Relaxed structures: amorphous SiO2/HfO2 with an oxide layer of 75% Ho and 25% W

Each slab has the added oxide between SiO2 below and HfO2 above. Learned potentials melted, quenched and relaxed it. DFT then relaxed only its middle, for up to 12 steps.

A slab (Hf24Ho6O111Si24W2), relaxed in r2SCAN:
167
Lattice="10.5 0 0 0 10.5 0 0 0 29" pbc="T T F"
O 4.682 3.587 5.003
O 3.889 1.062 5.087
O 7.399 4.626 5.115
O 5.248 6.187 5.08
O 4.439 8.883 5.177
O 2.062 2.992 5.44
O 0.279 1.008 5.519
Si 5.783 4.693 5.498
Si 3.622 2.554 5.726
O 9.86 3.636 5.691
O 9.553 6.292 5.849
O 8.658 9.953 5.776
Si 5.192 7.603 5.875
Si 4.602 10.347 5.884
Si 0.587 2.57 6.011
Si 8.778 4.847 6.015
O 6.201 0.14 6.052
O 6.732 8.081 6.152
O 0.325 8.695 6.286
Si 10.162 10.208 6.317
Si 7.301 9.563 6.554
Si 10.303 7.266 6.94
O 5.727 4.439 7.091
O 4.367 7.405 7.245
O 3.867 2.398 7.345
O 4.069 10.345 7.429
O 0.714 2.523 7.627
O 8.222 4.952 7.562
O 1.017 6.368 7.556
O 10.142 0.188 7.871
Si 6.739 4.906 8.248
O 9.318 7.638 8.184
O 7.586 9.566 8.157
Si 4.22 1.172 8.371
Si 10.347 1.604 8.638
O 8.885 2.264 8.702
Si 4.479 6.776 8.719
O 6.055 6.219 8.781
O 3.448 5.609 8.988
Ho 1.475 5.073 9.104
Si 8.441 8.607 9.185
O 6.7 3.667 9.279
O 4.642 1.261 9.835
Si 7.881 2.752 9.885
O 4.636 7.881 9.902
O 0.689 1.785 9.996
O 9.383 9.488 10.143
O 7.362 7.896 10.158
O 7.198 1.393 10.423
O 8.736 3.626 10.885
O 0.915 5.712 10.935
Si 5.926 8.172 10.892
Si 5.832 0.831 11.044
O 5.788 9.769 11.11
Si 0.754 1.57 11.644
Si 9.749 9.382 11.758
O 0.434 0.022 11.893
O 10.4 7.918 11.965
O 2.26 2.005 12.075
Si 0.154 6.344 12.207
O 5.413 1.586 12.344
O 5.839 7.393 12.282
O 10.164 2.517 12.437
O 9.261 5.508 12.397
Si 8.916 3.904 12.532
O 8.509 9.621 12.699
O 7.132 3.693 12.754
Si 2.911 1.983 13.623
O 1.008 6.195 13.576
O 3.357 0.438 13.833
W 6.202 2.596 13.855
O 4.222 2.963 13.94
Si 5.84 7.355 13.941
O 7.369 1.324 14.189
O 9.067 3.788 14.187
O 5.596 5.841 14.45
O 4.844 8.624 14.354
O 1.721 2.57 14.539
O 7.319 7.646 14.588
O 10.211 0.148 14.706
Hf 10.283 2.178 14.671
Ho 8.167 9.705 14.818
Si 0.912 6.389 15.186
W 4.04 10.02 15.41
O 6.275 3.462 15.455
Ho 7.804 5.501 15.466
O 9.902 6.148 15.747
O 1.381 7.928 15.654
O 5.419 0.541 15.796
Ho 4.127 4.637 15.869
O 2.135 5.582 15.872
O 2.395 0.316 16.136
O 9.624 2.181 16.4
Hf 0.581 9.737 16.351
O 9.273 8.936 16.542
O 4.387 6.653 16.734
O 3.783 8.948 16.779
O 3.744 2.738 16.883
O 7.507 6.262 17.509
Hf 2.567 7.199 17.482
Ho 5.979 2.167 17.757
O 7.9 3.457 17.892
O 0.529 0.534 18.001
Hf 2.545 1.708 18.014
O 4.991 4.705 17.982
Ho 9.591 7.115 18
O 7.761 0.761 18.123
O 1.164 8.61 18.111
O 0.998 6.025 18.196
O 4.34 0.656 18.299
O 0.865 3.08 18.279
Hf 5.643 6.781 18.314
Hf 9.459 2.057 18.388
O 6.295 8.66 18.851
O 3.83 7.747 19.056
O 9.349 8.634 19.513
O 3.003 2.744 19.647
Hf 7.734 4.399 19.646
Hf 0.753 4.583 19.609
Hf 4.409 9.702 19.61
Hf 7.723 9.909 19.593
Hf 0.568 9.786 19.668
O 6.08 3.111 19.797
Hf 4.297 4.157 19.797
O 9.456 5.783 19.926
O 2.481 0.011 20.005
O 9.433 3.306 19.971
O 9.541 0.611 20.114
O 6.066 5.812 20.098
O 6.02 0.305 20.25
O 2.59 5.407 20.17
O 0.781 4.521 21.792
O 4.279 4.521 21.792
O 7.775 4.522 21.795
O 0.79 9.771 21.788
O 4.291 9.77 21.793
O 7.786 9.773 21.789
O 0.783 1.8 21.982
O 4.284 1.799 21.989
O 7.783 1.803 21.986
O 0.784 7.049 21.986
O 4.286 7.05 21.988
O 7.785 7.05 21.987
Hf 2.533 0.686 22.272
Hf 6.034 0.686 22.275
Hf 9.533 0.688 22.268
Hf 2.534 5.937 22.273
Hf 6.033 5.935 22.276
Hf 9.533 5.936 22.275
Hf 0.78 3.272 23.375
Hf 4.28 3.274 23.378
Hf 7.78 3.272 23.379
Hf 0.787 8.524 23.374
Hf 4.288 8.523 23.379
Hf 7.787 8.523 23.376
O 2.529 4.571 23.75
O 9.526 4.568 23.749
O 2.538 9.822 23.75
O 9.536 9.819 23.741
O 2.528 2.128 23.798
O 6.032 2.126 23.803
O 9.533 2.125 23.799
O 6.024 4.568 23.753
O 2.536 7.38 23.798
O 6.038 7.376 23.803
O 9.537 7.377 23.802
O 6.039 9.819 23.751

A slab (Hf24Ho6O111Si24W2), relaxed in r2SCAN:
167
Lattice="10.5 0 0 0 10.5 0 0 0 30" pbc="T T F"
O 6.951 3.549 5.439
O 6.337 0.711 5.508
O 4.456 2.57 5.809
O 8.089 6.135 5.764
O 9.718 8.455 5.821
Si 6.037 2.273 5.95
O 7.079 8.586 5.991
O 1.895 8.942 5.973
O 0.237 0.528 6.116
O 2.039 2.406 6.446
Si 7.242 4.876 6.411
Si 8.378 7.651 6.356
Si 0.393 9.435 6.415
Si 6.135 9.835 6.43
O 3.613 6.975 6.5
O 4.548 9.423 6.48
O 5.799 5.492 6.805
Si 3.227 8.515 6.828
O 9.952 2.892 6.937
Si 0.662 1.818 7.022
Si 3.451 2.865 7.065
O 3.433 4.455 7.347
Si 4.321 5.8 7.371
O 6.229 2.314 7.548
O 8.01 4.345 7.756
O 8.595 7.397 7.944
O 6.647 10.227 7.927
O 0.296 9.447 8.028
Si 8.977 3.139 8.219
O 2.76 8.645 8.402
Si 6.831 1.205 8.549
O 3.767 2.085 8.482
O 0.946 1.65 8.633
O 8.358 1.677 8.65
O 4.397 6.359 8.867
Si 1.286 8.733 9.089
Si 9.353 7.228 9.347
O 0.512 7.299 9.266
O 9.91 3.426 9.543
O 5.895 1.24 9.868
Si 4.328 1.656 9.939
Si 0.795 2.661 9.911
O 9.169 5.819 10.125
O 1.91 3.811 10.247
O 8.501 8.274 10.282
O 3.348 0.48 10.467
Si 4.413 6.694 10.464
O 1.232 9.474 10.536
O 5.985 7.123 10.634
O 4.214 2.837 11.004
O 0.952 1.585 11.145
O 3.332 7.722 11.054
Si 1.941 0.294 11.244
O 4.04 5.315 11.289
Si 7.295 7.792 11.29
Si 3.127 3.967 11.373
Si 9.314 5.83 11.744
O 6.831 9.145 12.078
O 9.33 4.304 12.32
O 0.234 6.413 12.288
O 8.021 6.671 12.258
Ho 1.823 7.989 12.533
O 2.17 10.308 12.769
O 2.501 3.843 12.852
O 9.666 8.742 13.248
O 7.407 2.776 13.38
O 5.581 7.378 13.534
Si 6.094 8.88 13.487
O 4.798 2.118 13.686
Si 8.757 3.593 13.679
Ho 0.986 4.955 13.849
O 2.477 6.51 13.937
O 9.936 2.47 13.967
O 5.025 9.871 14.168
Ho 3.305 0.863 14.448
Si 6.146 2.571 14.383
Ho 4.51 5.825 14.459
O 7.341 9.082 14.648
O 8.865 4.685 14.831
W 9.23 8.986 14.88
O 5.895 4.034 15.125
O 0.769 8.999 15.164
Si 10.256 1.767 15.388
O 9.414 0.3 15.548
O 1.35 1.696 15.541
O 6.477 1.679 15.746
O 9.178 7.519 15.893
O 0.818 4.436 15.968
O 3.218 9.731 16.034
O 4.871 7.147 16.228
O 3.733 4.571 16.28
Ho 5.575 9.197 16.279
O 3.744 1.942 16.56
O 9.444 2.456 16.629
W 1.762 8.861 16.71
O 2.228 7.196 16.837
Hf 2.189 3.437 16.932
Hf 5.361 3.11 16.968
Ho 9.361 4.777 17.025
O 7.686 9.476 17.477
Hf 8.331 0.962 17.603
Hf 3.936 6.18 17.726
O 0.136 9.115 17.697
O 5.047 10.108 18.134
O 6.977 2.315 18.17
O 5.437 4.884 18.166
O 7.791 6.129 18.237
O 10.369 6.414 18.158
Hf 8.896 7.844 18.18
O 1.738 2.079 18.358
O 2.334 5.031 18.36
O 2.392 9.484 18.431
Hf 3.368 0.789 18.747
O 4.45 2.567 18.867
O 9.575 1.014 19.07
O 10.094 3.976 19.051
O 4.826 7.279 19.187
Hf 0.893 5.543 19.688
Hf 6.41 5.848 19.675
Hf 0.791 9.176 19.848
Hf 0.444 2.315 19.871
O 9.482 8.465 19.889
Hf 5.693 9.296 19.92
Hf 5.995 2.117 19.992
O 7.012 0.357 20.272
O 1.658 0.526 20.346
O 1.671 7.432 20.295
O 4.426 0.412 20.378
O 6.863 3.959 20.395
O 7.014 7.682 20.359
O 1.701 3.862 20.495
O 0.55 2.227 22.015
O 5.799 2.227 22.022
O 0.55 5.728 22.017
O 5.8 5.727 22.023
O 0.551 9.226 22.017
O 5.801 9.226 22.022
O 3.078 2.222 22.217
O 8.326 2.222 22.218
O 3.078 5.722 22.216
O 8.326 5.723 22.217
O 3.079 9.222 22.214
O 8.328 9.221 22.218
Hf 1.966 0.472 22.501
Hf 7.215 0.471 22.506
Hf 1.965 3.972 22.5
Hf 7.214 3.972 22.506
Hf 1.965 7.472 22.5
Hf 7.214 7.472 22.506
Hf 4.551 2.221 23.607
Hf 9.803 2.222 23.601
Hf 4.55 5.721 23.606
Hf 9.802 5.722 23.602
Hf 4.55 9.221 23.605
Hf 9.803 9.22 23.604
O 0.597 0.476 23.974
O 3.406 0.472 24.029
O 5.846 0.474 23.979
O 8.658 0.472 24.029
O 0.597 3.973 23.972
O 3.405 3.973 24.028
O 5.846 3.974 23.98
O 8.657 3.972 24.028
O 0.598 7.475 23.974
O 3.405 7.472 24.027
O 5.846 7.475 23.98
O 8.657 7.471 24.031

A slab (Hf24Ho6O111Si24W2), relaxed in r2SCAN:
167
Lattice="10.5 0 0 0 10.5 0 0 0 30" pbc="T T F"
O 7.549 8.555 5.467
O 9.002 6.321 5.648
O 10.416 8.448 5.603
O 5.518 10.246 5.811
O 6.22 2.295 5.998
Si 8.935 7.883 6.008
O 3.552 1.296 6.108
O 8.865 1.651 6.191
O 2.268 9.375 6.22
O 0.997 1.225 6.337
O 2.024 6.709 6.26
O 0.493 4.634 6.406
Si 5.123 1.172 6.488
O 8.237 4.099 6.458
Si 1.264 8.144 6.507
Si 6.49 9.203 6.545
Si 2.34 0.419 6.742
Si 7.66 2.62 6.71
Si 9.44 5.14 6.676
Si 1.809 5.321 7.127
Si 10.136 1.412 7.161
O 3.163 4.462 7.429
O 5.609 8.139 7.401
O 8.773 8.165 7.616
O 7.305 10.165 7.594
O 9.89 0.076 8.04
O 5.156 1.197 8.126
O 0.75 8.021 8.056
O 10.246 2.674 8.19
O 9.471 5.821 8.154
O 7.465 2.416 8.314
Si 8.641 9.618 8.318
O 2.434 0.303 8.352
O 1.423 5.681 8.68
O 5.323 3.706 8.826
Si 4.047 4.688 8.821
O 4.529 6.225 8.832
Si 0.167 6.698 8.852
Si 5.025 7.752 8.877
Si 6.013 2.256 9.023
O 3.753 8.69 9.293
Si 2.89 9.968 9.65
Si 10.322 2.794 9.832
O 8.547 9.465 9.92
O 6.008 7.911 10.135
O 3.406 4.58 10.245
O 9.296 3.936 10.33
O 1.261 3.275 10.377
O 10.062 6.629 10.377
O 1.458 9.66 10.376
O 10.225 1.333 10.553
O 6.128 2.05 10.584
O 3.728 0.337 10.719
Si 9.06 5.405 11.035
O 7.426 5.528 11.115
Si 0.643 0.209 11.313
Si 2.455 3.812 11.254
Ho 5.941 3.941 11.55
Si 8.518 9.481 11.548
O 3.495 2.693 11.783
Si 3.356 1.094 12.102
Ho 6.294 7.285 12.135
O 10.08 9.764 12.083
O 8.353 7.984 12.174
O 7.484 10.458 12.226
O 1.736 0.863 12.327
O 4.716 5.713 12.295
O 2.179 4.826 12.481
O 9.571 5.424 12.563
O 7.094 3.164 13.128
O 4.367 0.803 13.281
Si 3.52 5.332 13.31
Ho 10.225 7.512 13.323
Ho 6.432 1.165 13.58
O 5.704 8.682 13.989
O 4.081 3.992 14.088
Ho 8.385 4.557 14.227
O 3.05 6.533 14.236
O 6.679 5.998 14.36
O 1.375 8.63 14.47
O 9.382 9.036 14.694
O 9.982 6.207 14.995
O 1.119 0.774 15.502
O 5.789 2.558 15.636
Si 4.473 3.447 15.557
O 9.757 3.367 15.617
O 6.566 0.158 15.663
W 5.632 9.109 15.674
W 0.183 9.711 15.728
Hf 2.58 7.657 15.803
O 3.864 9.804 15.91
O 3.104 2.756 16.251
Hf 6.243 6.066 16.267
O 4.576 7.517 16.339
O 4.54 4.799 16.499
O 7.968 5.081 16.501
O 6.926 8.088 16.586
O 9.436 0.176 16.742
Hf 9.97 5.365 16.729
O 1.798 6.043 16.721
Hf 10.299 2.031 16.967
O 1.159 8.8 16.967
Hf 3.088 0.732 17.143
Hf 2.559 4.394 17.472
Ho 6.763 1.699 17.587
O 0.608 3.838 17.898
O 1.38 1.163 18.082
O 9.916 6.717 18.098
O 4.559 1.591 18.168
O 6.273 10.142 18.32
O 8.911 2.362 18.354
O 6.506 6.297 18.45
O 6.162 3.617 18.499
O 3.189 9.925 18.757
Hf 6.899 8.293 18.893
O 3.203 4.329 19.219
Si 6.79 4.902 19.277
O 8.329 4.762 19.713
Hf 4.84 0.039 19.885
Hf 1.643 0.244 19.943
Hf 9.929 3.535 19.945
O 8.509 8.253 19.858
Hf 4.575 3.152 20.024
Hf 10.166 7.188 19.975
O 0.849 8.789 20.336
O 3.239 1.433 20.389
O 5.946 1.647 20.429
O 0.463 1.802 20.438
O 0.415 5.223 20.397
O 5.69 8.731 20.38
O 5.747 4.904 20.505
O 4.551 3.442 22.103
O 9.803 3.445 22.093
O 4.552 6.939 22.103
O 9.803 6.938 22.093
O 4.556 10.438 22.101
O 9.807 10.437 22.093
O 1.831 3.433 22.295
O 7.078 3.438 22.298
O 1.831 6.933 22.297
O 7.08 6.936 22.299
O 1.833 10.434 22.292
O 7.081 10.436 22.294
Hf 0.721 1.683 22.577
Hf 5.968 1.686 22.587
Hf 0.717 5.184 22.58
Hf 5.966 5.187 22.588
Hf 0.72 8.682 22.578
Hf 5.969 8.687 22.586
Hf 3.301 3.432 23.687
Hf 8.556 3.437 23.681
Hf 3.303 6.932 23.687
Hf 8.557 6.935 23.682
Hf 3.303 10.433 23.684
Hf 8.557 10.435 23.679
O 9.851 1.689 24.047
O 9.851 8.685 24.049
O 2.156 1.681 24.108
O 4.599 1.686 24.058
O 7.411 1.686 24.108
O 2.155 5.181 24.11
O 4.596 5.187 24.061
O 7.409 5.186 24.111
O 9.849 5.189 24.054
O 2.156 8.685 24.109
O 4.598 8.685 24.058
O 7.41 8.688 24.109

A slab (Hf24Ho6O111Si24W2), relaxed in r2SCAN:
167
Lattice="10.5 0 0 0 10.5 0 0 0 29" pbc="T T F"
O 5.884 4.93 5.033
O 6.747 2.186 5.119
O 7.482 9.965 5.185
O 4.007 6.961 5.318
O 6.456 7.503 5.331
O 4.28 2.982 5.482
O 2.08 8.963 5.526
O 2.395 1.121 5.601
Si 5.82 3.424 5.689
O 1.711 3.65 5.685
O 1.597 6.34 5.655
Si 5.43 6.338 5.761
Si 7.099 0.85 5.986
Si 2.645 7.499 6.007
O 8.898 7.745 6.044
Si 7.484 8.54 5.997
Si 2.865 2.581 6.122
O 9.919 5.189 6.104
Si 1.023 4.974 6.296
Si 1.762 10.338 6.356
O 0.201 0.15 6.685
O 5.765 0.5 6.885
Si 9.241 6.435 6.934
O 8.332 1.097 7.006
O 6.34 3.605 7.23
O 5.428 6.012 7.376
O 7.07 8.876 7.545
O 7.943 5.783 7.625
O 2.886 7.628 7.612
O 3.097 2.569 7.721
Si 9.657 0.679 7.816
O 2.472 10.2 7.8
O 1.308 4.886 7.898
Si 6.574 5.019 8.012
O 10.321 6.966 8.055
Si 6.027 9.979 8.136
Si 3.154 8.936 8.534
O 10.076 2.051 8.61
O 4.735 9.194 8.664
O 9.278 10.023 8.923
Si 0.459 5.749 8.979
Si 3.045 3.186 9.198
O 6.741 0.193 9.375
O 3.508 4.761 9.378
O 9.914 4.616 9.507
O 6.534 4.743 9.575
O 1.57 3.055 9.785
Si 10.483 3.093 9.795
O 2.725 8.789 10.082
Si 8.128 10.224 10.078
O 1.439 6.194 10.194
O 3.918 2.416 10.345
Si 2.854 5.539 10.658
O 8.623 0.932 10.945
O 7.741 9.042 11.141
Si 6.703 4.559 11.177
O 3.809 6.72 11.289
O 10.137 2.822 11.353
Si 3.606 8.392 11.385
O 5.129 8.975 11.429
O 7.562 3.224 11.479
Si 3.913 3.21 11.778
O 5.216 4.183 11.807
O 2.755 4.413 11.844
Si 8.745 2.21 11.883
O 6.974 5.905 11.961
Si 6.526 9.193 12.234
O 2.943 8.7 12.773
O 6.567 0.179 12.945
O 3.842 2.267 13.045
Ho 5.26 6.143 13.294
O 8.745 1.602 13.391
O 6.515 8.161 13.505
O 8.556 4.437 13.624
Si 7.456 0.908 14.146
O 10.131 8.311 14.162
O 5.686 4.386 14.521
Ho 3.866 9.039 14.633
O 6.678 2.197 14.757
Hf 4.573 2.329 14.886
W 7.522 4.3 14.983
O 4.439 7.035 15.1
O 0.635 2.719 15.234
Ho 8.098 8.187 15.155
O 1.744 6.774 15.313
O 1.803 9.783 15.282
O 7.805 10.325 15.271
O 4.318 0.475 15.423
O 7.609 6.032 15.623
W 0.687 8.237 15.601
O 3.272 3.273 15.939
Ho 0.704 4.753 15.904
Hf 0.766 1.039 16.078
O 8.618 3.413 16.089
O 9.903 7.071 16.412
O 10.102 9.64 16.501
Ho 3.715 6.68 17.187
O 4.868 8.581 17.383
O 1.926 8.315 17.484
O 7.729 8.366 17.498
O 1.982 1.377 17.589
O 9.938 1.483 17.565
O 4.744 4.813 17.623
O 2.034 4.939 17.614
O 4.677 1.632 17.747
O 9.961 4.789 17.724
O 7.434 1.438 17.838
Ho 3.599 10.249 17.848
Hf 8.616 10.271 17.903
Hf 3.511 3.282 17.991
O 7.423 4.823 17.963
Hf 8.603 6.468 17.972
Hf 8.654 3.128 18.184
Hf 6.05 8.446 19.13
O 4.92 6.772 19.25
O 10.161 6.832 19.197
O 10.193 10.028 19.193
Hf 0.797 1.375 19.313
Hf 5.991 1.49 19.305
Hf 0.865 4.972 19.291
Hf 5.919 4.999 19.308
Hf 1.03 8.364 19.308
O 5 10.169 19.481
O 10.165 3.089 19.56
O 2.171 3.159 19.627
O 4.88 3.25 19.621
O 7.524 10.068 19.636
O 7.448 6.74 19.674
O 2.195 10.167 19.695
O 7.42 3.099 19.8
O 2.122 6.624 19.762
O 1.045 1.414 21.387
O 6.297 1.412 21.389
O 1.042 4.902 21.397
O 6.292 4.901 21.391
O 1.044 8.4 21.386
O 6.295 8.402 21.384
O 3.57 1.404 21.578
O 8.82 1.408 21.585
O 3.566 4.901 21.591
O 8.817 4.905 21.594
O 3.566 8.398 21.575
O 8.817 8.406 21.582
Hf 2.45 3.152 21.877
Hf 7.702 3.155 21.879
Hf 2.449 6.649 21.876
Hf 7.702 6.654 21.873
Hf 2.454 10.152 21.864
Hf 7.704 10.156 21.872
Hf 5.036 1.401 22.968
Hf 10.289 1.405 22.971
Hf 5.037 4.899 22.974
Hf 10.286 4.904 22.98
Hf 5.035 8.399 22.963
Hf 10.286 8.405 22.969
O 6.326 3.153 23.348
O 1.076 6.656 23.348
O 6.325 6.653 23.34
O 1.077 10.156 23.331
O 6.325 10.152 23.336
O 3.886 3.147 23.403
O 1.078 3.151 23.351
O 9.138 3.154 23.407
O 3.887 6.654 23.399
O 9.136 6.66 23.402
O 3.887 10.149 23.389
O 9.139 10.155 23.4

A slab (Hf24Ho6O111Si24W2), relaxed in r2SCAN:
167
Lattice="10.5 0 0 0 10.5 0 0 0 30" pbc="T T F"
O 0.84 8.941 5.392
O 9.098 7.178 5.635
O 5.346 7.885 5.711
O 3.725 9.862 5.656
O 6.382 10.398 5.846
O 8.989 4.465 5.897
O 1.665 0.791 5.959
O 8.192 1.866 6.052
O 2.261 3.598 6.124
O 4.191 5.452 6.088
O 6.791 5.821 6.112
Si 2.143 9.735 6.097
Si 9.937 8.491 6.171
Si 5.168 9.394 6.279
O 8.937 9.77 6.261
Si 8.383 5.905 6.381
Si 5.375 6.476 6.51
Si 7.77 0.373 6.56
Si 1.586 2.216 6.721
Si 9.028 3.075 6.749
O 0.037 2.566 6.927
Si 2.922 4.879 6.915
O 1.899 6.135 7.154
O 2.336 8.826 7.458
O 10.449 7.977 7.626
Si 1.474 7.513 7.934
O 5.347 9.317 7.908
O 8.534 5.994 8.007
O 2.355 1.893 8.108
O 5.153 6.781 8.107
O 7.542 0.557 8.156
O 8.458 3.424 8.247
O 3.437 4.273 8.346
Si 5.214 8.133 9.022
Si 8.52 4.809 9.117
Si 2.932 2.97 9.161
O 1.817 7.114 9.461
Si 7.133 10.184 9.524
O 6.735 8.557 9.621
O 1.572 3.403 9.954
O 9.876 4.746 9.993
O 7.329 5.209 10.116
O 4.032 8.324 10.076
O 3.959 2.472 10.274
O 5.951 0.381 10.392
O 8.482 10.331 10.485
Si 0.203 3.566 10.731
Si 2.796 7.475 10.719
O 9.834 2.206 10.852
Si 8.873 1.097 11.526
Si 7.389 5.795 11.636
O 3.482 6.28 11.579
O 2.305 0.897 11.652
O 1.717 8.133 11.727
Si 3.45 1.987 11.772
O 6.088 6.706 11.948
Si 6.131 0.723 11.998
O 7.445 1.723 11.97
O 8.718 6.685 12
O 0.528 4.219 12.194
O 4.777 1.414 12.53
O 7.306 4.46 12.523
O 2.979 3.294 12.622
O 9.567 0.229 12.69
Si 4.65 6.538 12.784
Ho 0.477 6.563 12.758
Ho 8.32 8.777 12.82
Ho 1.186 9.996 12.783
O 6.451 9.985 12.972
Si 1.635 3.753 13.39
O 4.361 7.932 13.506
O 10.289 8.292 13.636
O 4.713 5.356 13.848
O 8.965 3.075 14.012
Si 7.586 3.837 13.95
O 1.76 5.215 14.117
O 1.038 2.499 14.186
O 2.389 9.772 14.434
O 6.395 2.936 14.569
O 7.593 8.048 14.76
Ho 4.434 9.564 14.822
O 7.761 5.161 14.998
Hf 10.073 2.44 15.562
Ho 3.657 5.195 15.695
W 7.387 6.702 15.87
O 5.59 0.759 16.035
O 8.102 1.982 16.303
O 2.543 3.518 16.304
O 5.643 6.773 16.259
W 6.359 2.289 16.35
Ho 1.602 9.631 16.445
O 2.873 0.867 16.465
O 3.599 8.4 16.637
O 0.028 0.803 16.653
O 5.307 3.888 16.651
O 10.143 3.949 16.731
Si 2.691 2.235 17.23
O 8.538 6.92 17.171
O 10.255 8.995 17.961
O 3.674 5.643 18.132
Hf 4.711 7.56 18.087
O 6.513 2.507 18.318
O 6.07 8.963 18.337
O 1.392 2.316 18.395
O 3.811 2.48 18.421
O 1.034 5.888 18.462
O 1.824 10.118 18.524
O 6.149 5.906 18.596
Hf 10.389 0.526 18.703
Hf 10.457 4.057 18.666
Hf 5.076 4.137 18.76
Hf 10.095 7.33 18.929
O 9.372 2.469 19.278
O 9.084 5.361 19.329
O 8.502 0.186 19.453
O 3.437 7.769 19.696
Hf 2.417 5.893 19.94
Hf 7.531 2.072 20.018
O 8.503 7.797 20.009
Hf 7.079 9.323 19.985
Hf 7.367 6.027 20.138
Hf 2.582 2.365 20.176
Hf 2.534 9.577 20.215
O 3.661 4.202 20.295
O 6.488 4.029 20.432
O 3.57 0.676 20.496
O 1.1 4.104 20.464
O 0.932 7.584 20.484
O 0.895 0.648 20.572
O 6.271 0.617 20.597
O 6.08 7.582 20.646
O 2.124 2.359 22.215
O 7.372 2.37 22.207
O 2.126 5.865 22.214
O 7.376 5.856 22.206
O 2.122 9.361 22.215
O 7.37 9.358 22.206
O 4.846 2.363 22.401
O 10.098 2.363 22.401
O 4.849 5.862 22.399
O 10.101 5.864 22.406
O 4.845 9.363 22.402
O 10.096 9.363 22.401
Hf 0.715 0.613 22.697
Hf 5.962 0.613 22.69
Hf 0.718 4.113 22.697
Hf 5.969 4.113 22.692
Hf 0.717 7.614 22.699
Hf 5.965 7.613 22.689
Hf 3.383 2.361 23.797
Hf 8.63 2.362 23.791
Hf 3.386 5.861 23.795
Hf 8.63 5.86 23.793
Hf 3.38 9.361 23.798
Hf 8.629 9.361 23.79
O 2.089 0.611 24.169
O 4.532 0.612 24.222
O 7.339 0.614 24.155
O 9.779 0.612 24.219
O 2.095 4.114 24.167
O 4.536 4.112 24.22
O 7.342 4.114 24.168
O 9.783 4.111 24.221
O 2.092 7.614 24.17
O 4.534 7.611 24.218
O 7.34 7.61 24.159
O 9.781 7.614 24.222
